Relaxed structures from a DFT study of EtSH adsorbed on bare α-quartz SiO2(0001), closed by siloxane bridges

They can include metastable forms and reference structures, such as a clean host or a free molecule. Learned potentials proposed many of the starting structures, and made any amorphous part.

A slab (C2H20O77SSi35), relaxed in r2SCAN+rVV10 with the first 56 atoms held:
135
Lattice="12.8783 0 0 -6.4392 11.153 0 0 0 29" pbc="T T F"
O 4.898 0.035 5
H 0.004 0.703 5.009
O 0.299 1.628 5
H 8.283 2.296 5.009
O 8.578 3.221 5
H 3.683 3.89 5.009
O 3.978 4.815 5
H -0.916 5.483 5.009
O -0.621 6.408 5
H 7.363 7.076 5.009
O 7.658 8.001 5
H 2.764 8.669 5.009
O 3.058 9.595 5
H -1.836 10.263 5.009
H 6.634 0.006 5.192
H 2.035 1.599 5.192
H 10.314 3.192 5.192
H 5.714 4.786 5.192
H 1.115 6.379 5.192
H -3.485 7.972 5.192
H 4.794 9.565 5.192
O 7.541 0.274 5.441
O 2.942 1.867 5.441
O -1.658 3.46 5.441
O 6.621 5.053 5.441
O 2.022 6.647 5.441
O -2.578 8.24 5.441
O 5.701 9.833 5.441
Si 4.106 0.968 6.098
Si -0.493 2.562 6.098
Si 7.786 4.155 6.098
Si 3.187 5.748 6.098
Si -1.413 7.341 6.098
Si 6.866 8.935 6.098
Si 2.267 10.528 6.098
O 9.677 0.513 6.697
O 5.077 2.107 6.697
O 0.478 3.7 6.697
O 8.757 5.293 6.697
O 4.157 6.887 6.697
O -0.442 8.48 6.697
O -5.042 10.073 6.697
O -0.869 1.538 7.291
O 7.41 3.131 7.291
O 2.81 4.724 7.291
O -1.789 6.317 7.291
O 6.49 7.911 7.291
O 1.891 9.504 7.291
O -2.709 11.097 7.291
Si 10.744 0.739 7.89
Si 6.144 2.333 7.89
Si 1.545 3.926 7.89
Si -3.054 5.519 7.89
Si 5.224 7.113 7.89
Si 0.625 8.706 7.89
Si -3.974 10.299 7.89
O 6.545 0.881 8.458
O 1.944 2.474 8.459
O 10.223 4.066 8.454
O 5.623 5.66 8.457
O 1.029 7.255 8.456
O -3.575 8.845 8.453
O 4.707 10.441 8.458
O 10.147 1.572 9.131
O 5.553 3.168 9.133
O 0.954 4.763 9.133
O -3.643 6.353 9.135
O 4.635 7.948 9.134
O 0.035 9.541 9.133
O -4.563 11.134 9.135
Si 1.862 1.481 9.721
Si 10.138 3.072 9.714
Si 5.539 4.667 9.718
Si 0.944 6.263 9.719
Si -3.656 7.855 9.716
Si 4.623 9.448 9.72
Si 0.023 11.041 9.719
O 7.706 0.243 10.689
O 0.551 1.584 10.672
O 3.106 1.836 10.691
O 8.825 3.18 10.662
O -1.496 3.418 10.683
O 4.229 4.772 10.671
O 6.784 5.022 10.688
O -0.367 6.378 10.666
O 2.189 6.613 10.69
O 7.909 7.961 10.666
O -2.415 8.217 10.685
O 3.311 9.555 10.669
O 5.866 9.803 10.691
O -1.288 11.147 10.669
Si 7.833 0.318 12.304
Si 0.509 1.433 12.297
Si 3.233 1.911 12.306
Si 8.788 3.026 12.286
Si -1.361 3.505 12.297
Si 4.186 4.619 12.296
Si 6.91 5.097 12.302
Si -0.407 6.213 12.293
Si 2.313 6.691 12.306
Si 7.867 7.808 12.29
Si -2.284 8.284 12.3
Si 3.268 9.399 12.294
Si 5.992 9.879 12.306
Si -1.33 10.993 12.294
O 8.864 1.477 12.707
O 4.265 3.067 12.709
O -0.32 4.657 12.677
O 7.941 6.255 12.704
O 3.347 7.848 12.707
O -1.254 9.441 12.708
O -5.855 11.035 12.712
O -1.76 6.865 12.844
O 3.762 0.494 12.856
O 6.379 0.598 12.935
O -0.839 2.09 12.858
O 1.78 2.19 12.938
O 7.445 3.684 12.854
O 10.06 3.786 12.925
O 2.841 5.276 12.857
O 5.459 5.376 12.937
O 0.86 6.976 12.933
O 6.522 8.462 12.856
O -3.738 8.559 12.936
O 1.922 10.056 12.856
O 4.538 10.158 12.936
H -3.239 5.796 14.573
H -1.862 3.72 15.579
H 8.42 3.896 15.693
C -3.227 5.671 15.653
H 7.519 5.408 15.835
S -1.635 4.924 16.131
C 8.439 4.895 16.132
H -3.196 6.667 16.1
H 8.439 4.786 17.216

A slab (C2H20O77SSi35), relaxed in r2SCAN+rVV10 with the first 56 atoms held:
135
Lattice="12.8783 0 0 -6.4392 11.153 0 0 0 29" pbc="T T F"
O 4.898 0.035 5
H 0.004 0.703 5.009
O 0.299 1.628 5
H 8.283 2.296 5.009
O 8.578 3.221 5
H 3.683 3.89 5.009
O 3.978 4.815 5
H -0.916 5.483 5.009
O -0.621 6.408 5
H 7.363 7.076 5.009
O 7.658 8.001 5
H 2.764 8.669 5.009
O 3.058 9.595 5
H -1.836 10.263 5.009
H 6.634 0.006 5.192
H 2.035 1.599 5.192
H 10.314 3.192 5.192
H 5.714 4.786 5.192
H 1.115 6.379 5.192
H -3.485 7.972 5.192
H 4.794 9.565 5.192
O 7.541 0.274 5.441
O 2.942 1.867 5.441
O -1.658 3.46 5.441
O 6.621 5.053 5.441
O 2.022 6.647 5.441
O -2.578 8.24 5.441
O 5.701 9.833 5.441
Si 4.106 0.968 6.098
Si -0.493 2.562 6.098
Si 7.786 4.155 6.098
Si 3.187 5.748 6.098
Si -1.413 7.341 6.098
Si 6.866 8.935 6.098
Si 2.267 10.528 6.098
O 9.677 0.513 6.697
O 5.077 2.107 6.697
O 0.478 3.7 6.697
O 8.757 5.293 6.697
O 4.157 6.887 6.697
O -0.442 8.48 6.697
O -5.042 10.073 6.697
O -0.869 1.538 7.291
O 7.41 3.131 7.291
O 2.81 4.724 7.291
O -1.789 6.317 7.291
O 6.49 7.911 7.291
O 1.891 9.504 7.291
O -2.709 11.097 7.291
Si 10.744 0.739 7.89
Si 6.144 2.333 7.89
Si 1.545 3.926 7.89
Si -3.054 5.519 7.89
Si 5.224 7.113 7.89
Si 0.625 8.706 7.89
Si -3.974 10.299 7.89
O -3.578 8.843 8.45
O 6.545 0.881 8.458
O 1.944 2.474 8.46
O 10.221 4.065 8.455
O 5.625 5.662 8.46
O 1.03 7.255 8.456
O 4.709 10.442 8.459
O 10.142 1.571 9.129
O 5.553 3.169 9.133
O 0.953 4.763 9.132
O -3.643 6.353 9.135
O 4.635 7.949 9.134
O 0.036 9.542 9.134
O -4.561 11.133 9.136
Si 1.865 1.481 9.721
Si 10.135 3.07 9.714
Si 5.542 4.668 9.72
Si 0.944 6.264 9.719
Si -3.658 7.855 9.714
Si 4.623 9.448 9.72
Si 0.025 11.042 9.719
O 7.708 0.245 10.69
O 0.554 1.583 10.673
O 3.109 1.836 10.691
O 8.827 3.182 10.668
O -1.495 3.411 10.68
O 4.232 4.773 10.672
O 6.787 5.019 10.691
O -0.367 6.382 10.666
O 2.19 6.612 10.691
O 7.908 7.957 10.664
O -2.415 8.221 10.679
O 3.312 9.555 10.669
O 5.867 9.802 10.691
O -1.286 11.146 10.67
Si 7.835 0.32 12.305
Si 0.512 1.432 12.298
Si 3.236 1.911 12.307
Si 8.794 3.03 12.293
Si -1.356 3.503 12.292
Si 4.188 4.62 12.297
Si 6.913 5.098 12.305
Si -0.407 6.212 12.294
Si 2.312 6.691 12.307
Si 7.867 7.808 12.288
Si -2.284 8.284 12.293
Si 3.269 9.399 12.294
Si 5.993 9.878 12.306
Si -1.328 10.991 12.295
O 8.867 1.478 12.709
O 4.267 3.068 12.71
O -0.31 4.652 12.663
O 7.944 6.257 12.708
O 3.346 7.848 12.707
O -1.253 9.438 12.707
O -5.854 11.033 12.713
O -1.766 6.861 12.835
O 3.765 0.494 12.857
O 6.381 0.598 12.936
O -0.835 2.089 12.858
O 1.783 2.188 12.94
O 7.452 3.688 12.864
O 10.069 3.788 12.928
O 2.843 5.277 12.859
O 5.461 5.376 12.938
O 0.859 6.978 12.933
O 6.522 8.461 12.856
O -3.738 8.564 12.927
O 1.924 10.058 12.856
O 4.539 10.157 12.937
H -3.232 5.829 14.742
H -2.17 7.999 15.487
H -1.546 4.031 15.72
C -2.931 5.991 15.775
H -3.878 7.92 15.932
S -1.251 5.309 16.007
C -2.898 7.472 16.108
H 9.259 5.463 16.435
H -2.63 7.635 17.152

A slab (C2H20O77SSi35), relaxed in r2SCAN+rVV10 with the first 56 atoms held:
135
Lattice="12.8783 0 0 -6.4392 11.153 0 0 0 29" pbc="T T F"
O 4.898 0.035 5
H 0.004 0.703 5.009
O 0.299 1.628 5
H 8.283 2.296 5.009
O 8.578 3.221 5
H 3.683 3.89 5.009
O 3.978 4.815 5
H -0.916 5.483 5.009
O -0.621 6.408 5
H 7.363 7.076 5.009
O 7.658 8.001 5
H 2.764 8.669 5.009
O 3.058 9.595 5
H -1.836 10.263 5.009
H 6.634 0.006 5.192
H 2.035 1.599 5.192
H 10.314 3.192 5.192
H 5.714 4.786 5.192
H 1.115 6.379 5.192
H -3.485 7.972 5.192
H 4.794 9.565 5.192
O 7.541 0.274 5.441
O 2.942 1.867 5.441
O -1.658 3.46 5.441
O 6.621 5.053 5.441
O 2.022 6.647 5.441
O -2.578 8.24 5.441
O 5.701 9.833 5.441
Si 4.106 0.968 6.098
Si -0.493 2.562 6.098
Si 7.786 4.155 6.098
Si 3.187 5.748 6.098
Si -1.413 7.341 6.098
Si 6.866 8.935 6.098
Si 2.267 10.528 6.098
O 9.677 0.513 6.697
O 5.077 2.107 6.697
O 0.478 3.7 6.697
O 8.757 5.293 6.697
O 4.157 6.887 6.697
O -0.442 8.48 6.697
O -5.042 10.073 6.697
O -0.869 1.538 7.291
O 7.41 3.131 7.291
O 2.81 4.724 7.291
O -1.789 6.317 7.291
O 6.49 7.911 7.291
O 1.891 9.504 7.291
O -2.709 11.097 7.291
Si 10.744 0.739 7.89
Si 6.144 2.333 7.89
Si 1.545 3.926 7.89
Si -3.054 5.519 7.89
Si 5.224 7.113 7.89
Si 0.625 8.706 7.89
Si -3.974 10.299 7.89
O 6.542 0.88 8.458
O 1.95 2.473 8.453
O 10.225 4.066 8.456
O 5.621 5.66 8.457
O 1.027 7.254 8.456
O -3.577 8.846 8.457
O 4.703 10.439 8.457
O 10.157 1.574 9.135
O 5.554 3.168 9.134
O 0.955 4.761 9.134
O -3.645 6.354 9.134
O 4.632 7.947 9.134
O 0.031 9.54 9.133
O -4.562 11.134 9.134
Si 1.864 1.482 9.714
Si 10.141 3.075 9.719
Si 5.538 4.668 9.719
Si 0.942 6.262 9.718
Si -3.658 7.854 9.719
Si 4.619 9.447 9.718
Si 0.018 11.04 9.718
O 7.701 0.238 10.69
O 0.547 1.587 10.656
O 3.103 1.838 10.69
O 8.818 3.176 10.657
O -1.504 3.435 10.697
O 4.226 4.769 10.669
O 6.78 5.029 10.688
O -0.371 6.372 10.665
O 2.186 6.617 10.689
O 7.908 7.956 10.67
O -2.416 8.212 10.69
O 3.308 9.555 10.67
O 5.863 9.8 10.688
O -1.294 11.146 10.669
Si 7.827 0.318 12.303
Si 0.5 1.432 12.278
Si 3.224 1.912 12.306
Si 8.778 3.028 12.281
Si -1.374 3.508 12.317
Si 4.181 4.62 12.294
Si 6.905 5.099 12.303
Si -0.414 6.21 12.291
Si 2.308 6.693 12.304
Si 7.866 7.803 12.295
Si -2.289 8.282 12.305
Si 3.266 9.401 12.295
Si 5.991 9.876 12.303
Si -1.338 10.993 12.294
O 8.858 1.477 12.703
O 4.253 3.069 12.714
O -0.328 4.658 12.694
O 7.938 6.252 12.712
O 3.341 7.85 12.709
O -1.26 9.442 12.71
O -5.856 11.035 12.701
O -0.856 2.073 12.832
O 7.429 3.678 12.847
O 3.755 0.497 12.856
O 6.374 0.597 12.936
O 1.766 2.19 12.93
O 10.042 3.789 12.927
O 2.836 5.277 12.856
O 5.452 5.377 12.935
O -1.762 6.864 12.851
O 0.854 6.974 12.932
O 6.519 8.461 12.856
O -3.743 8.561 12.937
O 1.922 10.059 12.861
O 4.538 10.159 12.937
H 10.588 1.468 14.831
H 8.843 3.22 15.388
C 10.49 1.883 15.834
H -0.086 2.571 15.815
H 8.356 1.604 15.911
S -1.214 3.272 16.017
C 9.083 2.403 16.071
H 10.744 1.112 16.56
H 8.965 2.773 17.09

A slab (C2H20O77SSi35), relaxed in r2SCAN+rVV10 with the first 56 atoms held:
135
Lattice="12.8783 0 0 -6.4392 11.153 0 0 0 29" pbc="T T F"
O 4.898 0.035 5
H 0.004 0.703 5.009
O 0.299 1.628 5
H 8.283 2.296 5.009
O 8.578 3.221 5
H 3.683 3.89 5.009
O 3.978 4.815 5
H -0.916 5.483 5.009
O -0.621 6.408 5
H 7.363 7.076 5.009
O 7.658 8.001 5
H 2.764 8.669 5.009
O 3.058 9.595 5
H -1.836 10.263 5.009
H 6.634 0.006 5.192
H 2.035 1.599 5.192
H 10.314 3.192 5.192
H 5.714 4.786 5.192
H 1.115 6.379 5.192
H -3.485 7.972 5.192
H 4.794 9.565 5.192
O 7.541 0.274 5.441
O 2.942 1.867 5.441
O -1.658 3.46 5.441
O 6.621 5.053 5.441
O 2.022 6.647 5.441
O -2.578 8.24 5.441
O 5.701 9.833 5.441
Si 4.106 0.968 6.098
Si -0.493 2.562 6.098
Si 7.786 4.155 6.098
Si 3.187 5.748 6.098
Si -1.413 7.341 6.098
Si 6.866 8.935 6.098
Si 2.267 10.528 6.098
O 9.677 0.513 6.697
O 5.077 2.107 6.697
O 0.478 3.7 6.697
O 8.757 5.293 6.697
O 4.157 6.887 6.697
O -0.442 8.48 6.697
O -5.042 10.073 6.697
O -0.869 1.538 7.291
O 7.41 3.131 7.291
O 2.81 4.724 7.291
O -1.789 6.317 7.291
O 6.49 7.911 7.291
O 1.891 9.504 7.291
O -2.709 11.097 7.291
Si 10.744 0.739 7.89
Si 6.144 2.333 7.89
Si 1.545 3.926 7.89
Si -3.054 5.519 7.89
Si 5.224 7.113 7.89
Si 0.625 8.706 7.89
Si -3.974 10.299 7.89
O 1.035 7.254 8.448
O 6.54 0.879 8.458
O 1.946 2.475 8.458
O 10.223 4.067 8.458
O 5.622 5.66 8.457
O -3.576 8.847 8.458
O 4.706 10.44 8.458
O 10.147 1.573 9.13
O 5.555 3.168 9.134
O 0.953 4.762 9.133
O -3.644 6.355 9.134
O 4.634 7.948 9.134
O 0.035 9.538 9.136
O -4.564 11.134 9.134
Si 1.862 1.481 9.719
Si 10.135 3.072 9.719
Si 5.54 4.668 9.719
Si 0.945 6.264 9.71
Si -3.659 7.854 9.72
Si 4.621 9.448 9.719
Si 0.021 11.04 9.72
O -0.374 6.388 10.648
O 7.703 0.242 10.69
O 0.55 1.586 10.668
O 3.106 1.836 10.691
O 8.819 3.179 10.663
O -1.503 3.418 10.693
O 4.226 4.77 10.669
O 6.78 5.028 10.691
O 2.185 6.614 10.687
O 7.908 7.957 10.671
O -2.418 8.214 10.692
O 3.309 9.552 10.669
O 5.865 9.801 10.69
O -1.291 11.142 10.67
Si 7.831 0.321 12.305
Si 0.503 1.432 12.293
Si 3.229 1.91 12.306
Si 8.783 3.03 12.29
Si -1.373 3.502 12.311
Si 4.184 4.619 12.293
Si 6.907 5.098 12.306
Si -0.415 6.215 12.269
Si 2.309 6.693 12.301
Si 7.864 7.804 12.296
Si -2.29 8.284 12.306
Si 3.266 9.402 12.294
Si 5.991 9.878 12.306
Si -1.333 10.991 12.295
O 8.862 1.479 12.705
O 4.256 3.069 12.714
O -0.325 4.662 12.663
O 7.939 6.253 12.713
O 3.338 7.849 12.71
O -1.259 9.44 12.713
O -5.854 11.034 12.707
O -1.759 6.864 12.849
O 3.759 0.494 12.856
O 6.376 0.598 12.935
O -0.844 2.084 12.853
O 1.775 2.191 12.936
O 7.433 3.68 12.852
O 10.049 3.798 12.925
O 2.837 5.277 12.855
O 5.453 5.378 12.936
O 0.852 6.969 12.926
O 6.518 8.461 12.857
O -3.743 8.559 12.94
O 1.919 10.057 12.856
O 4.537 10.157 12.935
H 1.172 4.228 14.682
H -1.211 5.319 15.397
C 0.958 4.372 15.741
H 1.074 6.53 15.714
S -0.835 4.186 16.014
H 2.602 5.723 16.078
C 1.522 5.687 16.244
H 1.393 3.527 16.279
H 1.33 5.818 17.309
